Relaxed crystal structures

La3Nb2Ge2 (Pmmm), relaxed in r2SCAN:
{"group": "Pmmm", "cell": {"a": 3.748, "b": 13.334, "c": 16.798}, "sites": [["La", "2q", 0, 0, 0.0942], ["La", "2q", 0, 0, 0.2692], ["La", "4u", 0, 0.2659, 0.1252], ["La", "4u", 0, 0.2696, 0.3744], ["Nb", "1e", 0, 0.5, 0], ["Nb", "1g", 0, 0.5, 0.5], ["Nb", "2r", 0, 0.5, 0.2488], ["Nb", "2t", 0.5, 0.5, 0.1245], ["Nb", "2t", 0.5, 0.5, 0.3753], ["Ge", "2o", 0.5, 0.3562, 0], ["Ge", "2p", 0.5, 0.3548, 0.5], ["Ge", "4v", 0.5, 0.3564, 0.2502]]}

La3Nb2Ge2 (I4/mmm), relaxed in r2SCAN:
{"group": "I4/mmm", "cell": {"a": 4.089, "c": 21.959}, "sites": [["La", "2a", 0, 0, 0], ["La", "4e", 0, 0, 0.3855], ["Ge", "4e", 0, 0, 0.1654], ["Nb", "4d", 0, 0.5, 0.25]]}

La3Nb2Ge2 (Cmcm), relaxed in r2SCAN:
{"group": "Cmcm", "cell": {"a": 4.699, "b": 33.456, "c": 4.724}, "sites": [["Nb", "4c", 0, 0.0224, 0.25], ["Nb", "4c", 0, 0.4805, 0.25], ["Ge", "4c", 0, 0.9369, 0.25], ["La", "4c", 0, 0.5879, 0.25], ["La", "4c", 0, 0.8442, 0.25], ["Ge", "4c", 0, 0.6825, 0.25], ["La", "4c", 0, 0.2523, 0.25]]}

La3Nb2Ge2 (Pmma), relaxed in r2SCAN:
{"group": "Pmma", "cell": {"a": 3.975, "b": 4.271, "c": 21.582}, "sites": [["Nb", "2e", 0.25, 0, 0.9469], ["Nb", "2f", 0.25, 0.5, 0.0537], ["Ge", "2e", 0.25, 0, 0.1414], ["La", "2f", 0.25, 0.5, 0.8089], ["La", "2e", 0.25, 0, 0.3039], ["La", "2f", 0.25, 0.5, 0.5804], ["Ge", "2e", 0.25, 0, 0.4623]]}

La3Nb2Ge2 (P4/mmm), relaxed in r2SCAN:
{"group": "P4/mmm", "cell": {"a": 4.077, "c": 10.974}, "sites": [["La", "1c", 0.5, 0.5, 0], ["La", "2g", 0, 0, 0.2289], ["Nb", "2e", 0, 0.5, 0.5], ["Ge", "2h", 0.5, 0.5, 0.3262]]}

La3Nb2Ge2 (P4/nmm), relaxed in r2SCAN:
{"group": "P4/nmm", "origin": 2, "cell": {"a": 4.082, "c": 22.185}, "sites": [["La", "2c", 0.25, 0.25, 0.0577], ["Ge", "2c", 0.25, 0.25, 0.891], ["Nb", "4f", 0.75, 0.25, 0.1928], ["Ge", "2c", 0.25, 0.25, 0.2763], ["La", "2c", 0.25, 0.25, 0.672], ["La", "2c", 0.25, 0.25, 0.4428]]}

La3Nb2Ge2 (P4/nmm), relaxed in r2SCAN:
{"group": "P4/nmm", "origin": 2, "cell": {"a": 4.083, "c": 110.323}, "sites": [["La", "2c", 0.25, 0.25, 0.0116], ["La", "2c", 0.25, 0.25, 0.0891], ["La", "2c", 0.25, 0.25, 0.1666], ["La", "2c", 0.25, 0.25, 0.2441], ["La", "2c", 0.25, 0.25, 0.3216], ["La", "2c", 0.25, 0.25, 0.9341], ["La", "2c", 0.25, 0.25, 0.8566], ["La", "2c", 0.25, 0.25, 0.7791], ["La", "2c", 0.25, 0.25, 0.7015], ["La", "2c", 0.25, 0.25, 0.624], ["La", "2c", 0.25, 0.25, 0.399], ["La", "2c", 0.25, 0.25, 0.5785], ["La", "2c", 0.25, 0.25, 0.4439], ["La", "2c", 0.25, 0.25, 0.5336], ["La", "2c", 0.25, 0.25, 0.4887], ["Ge", "2c", 0.25, 0.25, 0.9781], ["Ge", "2c", 0.25, 0.25, 0.9006], ["Ge", "2c", 0.25, 0.25, 0.8231], ["Ge", "2c", 0.25, 0.25, 0.7456], ["Ge", "2c", 0.25, 0.25, 0.668], ["Ge", "2c", 0.25, 0.25, 0.0556], ["Ge", "2c", 0.25, 0.25, 0.1331], ["Ge", "2c", 0.25, 0.25, 0.2106], ["Ge", "2c", 0.25, 0.25, 0.2881], ["Ge", "2c", 0.25, 0.25, 0.3656], ["Nb", "4f", 0.75, 0.25, 0.0388], ["Nb", "4f", 0.75, 0.25, 0.1163], ["Nb", "4f", 0.75, 0.25, 0.1938], ["Nb", "4f", 0.75, 0.25, 0.2713], ["Nb", "4f", 0.75, 0.25, 0.3488]]}

La3Nb2Ge2 (Cmmm), relaxed in r2SCAN:
{"group": "Cmmm", "cell": {"a": 4.736, "b": 97.628, "c": 4.74}, "sites": [["La", "2b", 0.5, 0, 0], ["La", "2d", 0, 0, 0.5], ["Ge", "4i", 0, 0.023, 0], ["La", "4j", 0, 0.4682, 0.5], ["La", "4i", 0, 0.0548, 0], ["Ge", "4j", 0, 0.4365, 0.5], ["La", "4i", 0, 0.4135, 0], ["La", "4j", 0, 0.0865, 0.5], ["Ge", "4j", 0, 0.3905, 0.5], ["La", "4i", 0, 0.1181, 0], ["La", "4j", 0, 0.3587, 0.5], ["Ge", "4i", 0, 0.1501, 0], ["La", "4i", 0, 0.3264, 0], ["La", "4j", 0, 0.1736, 0.5], ["Ge", "4i", 0, 0.1955, 0], ["Ge", "4j", 0, 0.3046, 0.5], ["Nb", "4i", 0, 0.291, 0], ["Nb", "4j", 0, 0.209, 0.5], ["Nb", "4i", 0, 0.2252, 0], ["Nb", "4j", 0, 0.2749, 0.5], ["Nb", "4i", 0, 0.2585, 0], ["Nb", "4j", 0, 0.2415, 0.5]]}

La3Nb2Ge2 (Cmcm), relaxed in r2SCAN:
{"group": "Cmcm", "cell": {"a": 4.694, "b": 135.213, "c": 4.678}, "sites": [["Nb", "4c", 0, 0.0059, 0.25], ["Nb", "4c", 0, 0.494, 0.25], ["Nb", "4c", 0, 0.9817, 0.25], ["Nb", "4c", 0, 0.5181, 0.25], ["Nb", "4c", 0, 0.0303, 0.25], ["Nb", "4c", 0, 0.4697, 0.25], ["Nb", "4c", 0, 0.958, 0.25], ["Nb", "4c", 0, 0.5423, 0.25], ["Ge", "4c", 0, 0.0516, 0.25], ["Ge", "4c", 0, 0.4484, 0.25], ["La", "4c", 0, 0.9325, 0.25], ["Ge", "4c", 0, 0.5765, 0.25], ["La", "4c", 0, 0.0909, 0.25], ["La", "4c", 0, 0.4075, 0.25], ["Ge", "4c", 0, 0.6093, 0.25], ["La", "4c", 0, 0.8846, 0.25], ["La", "4c", 0, 0.6322, 0.25], ["Ge", "4c", 0, 0.8614, 0.25], ["La", "4c", 0, 0.1566, 0.25], ["La", "4c", 0, 0.3457, 0.25], ["Ge", "4c", 0, 0.8278, 0.25], ["La", "4c", 0, 0.6787, 0.25], ["La", "4c", 0, 0.8047, 0.25], ["Ge", "4c", 0, 0.7017, 0.25], ["La", "4c", 0, 0.2175, 0.25], ["La", "4c", 0, 0.2806, 0.25], ["Ge", "4c", 0, 0.7353, 0.25], ["La", "4c", 0, 0.7583, 0.25]]}

La3Nb2Ge2 (P2/m), relaxed in r2SCAN:
{"group": "P2/m", "cell": {"a": 8.09, "b": 4.507, "c": 55.288, "beta": 90.13}, "sites": [["La", "1d", 0.5, 0, 0], ["Ge", "2m", 0.1176, 0, 0.0168], ["La", "2n", 0.8277, 0.5, 0.0253], ["La", "2m", 0.0011, 0, 0.0724], ["Ge", "2m", 0.3832, 0, 0.0894], ["Ge", "2m", 0.6171, 0, 0.0557], ["La", "2n", 0.6723, 0.5, 0.0979], ["La", "2n", 0.3281, 0.5, 0.0472], ["La", "2m", 0.5002, 0, 0.145], ["Ge", "2m", 0.1162, 0, 0.1619], ["Ge", "2m", 0.8835, 0, 0.1282], ["La", "2n", 0.8293, 0.5, 0.1705], ["La", "2n", 0.1705, 0.5, 0.1196], ["La", "2m", 0.0007, 0, 0.2181], ["Ge", "2m", 0.3803, 0, 0.234], ["Ge", "2m", 0.6179, 0, 0.2006], ["La", "2n", 0.6688, 0.5, 0.2428], ["La", "2n", 0.3277, 0.5, 0.1918], ["La", "2m", 0.4828, 0, 0.2891], ["Ge", "2m", 0.0985, 0, 0.307], ["Ge", "2m", 0.8718, 0, 0.2738], ["La", "2n", 0.815, 0.5, 0.3156], ["La", "2n", 0.1601, 0.5, 0.2653], ["La", "2m", -0.019, 0, 0.3809], ["Ge", "2m", 0.3645, 0, 0.3768], ["Ge", "2m", 0.5922, 0, 0.3419], ["La", "2n", 0.6507, 0.5, 0.3789], ["La", "2n", 0.281, 0.5, 0.3378], ["Nb", "2n", 0.3086, 0.5, 0.4046], ["Nb", "2n", 0.0006, 0.5, 0.4227], ["Nb", "2m", 0.5059, 0, 0.4223], ["Nb", "2n", 0.6656, 0.5, 0.4383], ["Nb", "2m", 0.1775, 0, 0.4391], ["Nb", "2n", 0.3346, 0.5, 0.4563], ["Nb", "2m", 0.8411, 0, 0.4537], ["Nb", "2n", 0.0038, 0.5, 0.4736], ["Nb", "2m", 0.5033, 0, 0.4741], ["Nb", "2n", 0.6706, 0.5, 0.4908], ["Nb", "2m", 0.1656, 0, 0.4919]]}

La3Nb2Ge2 (Pbcm), relaxed in r2SCAN:
{"group": "Pbcm", "cell": {"a": 6.073, "b": 8.325, "c": 14.295}, "sites": [["La", "8e", 0.1437, 0.4087, 0.1004], ["La", "4d", 0.6443, 0.2557, 0.25], ["Nb", "8e", 0.3861, 0.027, 0.0927], ["Ge", "4c", 0.6465, 0.25, 0], ["Ge", "4d", 0.1546, 0.1145, 0.25]]}

La3Nb2Ge2 (Cmmm), relaxed in r2SCAN:
{"group": "Cmmm", "cell": {"a": 4.557, "b": 174.39, "c": 4.621}, "sites": [["La", "2b", 0.5, 0, 0], ["La", "2d", 0, 0, 0.5], ["Ge", "4i", 0, 0.0134, 0], ["La", "4j", 0, 0.4821, 0.5], ["La", "4i", 0, 0.0317, 0], ["Ge", "4j", 0, 0.464, 0.5], ["Ge", "4j", 0, 0.0451, 0.5], ["La", "4i", 0, 0.4507, 0], ["La", "4j", 0, 0.0632, 0.5], ["Ge", "4i", 0, 0.4323, 0], ["La", "4i", 0, 0.0804, 0], ["La", "4j", 0, 0.4182, 0.5], ["Ge", "4i", 0, 0.4055, 0], ["La", "4j", 0, 0.0991, 0.5], ["La", "4i", 0, 0.3871, 0], ["Ge", "4j", 0, 0.1172, 0.5], ["Ge", "4j", 0, 0.3737, 0.5], ["La", "4i", 0, 0.1305, 0], ["La", "4j", 0, 0.3556, 0.5], ["Ge", "4i", 0, 0.1488, 0], ["La", "4i", 0, 0.3384, 0], ["La", "4j", 0, 0.1631, 0.5], ["Ge", "4i", 0, 0.1755, 0], ["La", "4j", 0, 0.3194, 0.5], ["La", "4i", 0, 0.194, 0], ["Ge", "4j", 0, 0.3013, 0.5], ["Nb", "4i", 0, 0.2928, 0], ["Nb", "4j", 0, 0.2073, 0.5], ["Nb", "4i", 0, 0.2162, 0], ["Nb", "4j", 0, 0.2836, 0.5], ["Nb", "4i", 0, 0.2742, 0], ["Nb", "4j", 0, 0.2258, 0.5], ["Nb", "4i", 0, 0.2356, 0], ["Nb", "4j", 0, 0.2644, 0.5], ["Nb", "4i", 0, 0.2549, 0], ["Nb", "4j", 0, 0.2452, 0.5]]}

La3Nb2Ge2 (P4/nmm), relaxed in r2SCAN:
{"group": "P4/nmm", "origin": 2, "cell": {"a": 4.081, "c": 44.294}, "sites": [["La", "2c", 0.25, 0.25, 0.028], ["La", "2c", 0.25, 0.25, 0.1426], ["La", "2c", 0.25, 0.25, 0.3357], ["La", "2c", 0.25, 0.25, 0.5288], ["La", "2c", 0.25, 0.25, 0.722], ["La", "2c", 0.25, 0.25, 0.915], ["Nb", "4f", 0.75, 0.25, 0.2104], ["Nb", "4f", 0.75, 0.25, 0.4034], ["Ge", "2c", 0.25, 0.25, 0.2523], ["Ge", "2c", 0.25, 0.25, 0.4454], ["Ge", "2c", 0.25, 0.25, 0.6385], ["Ge", "2c", 0.25, 0.25, 0.8315]]}
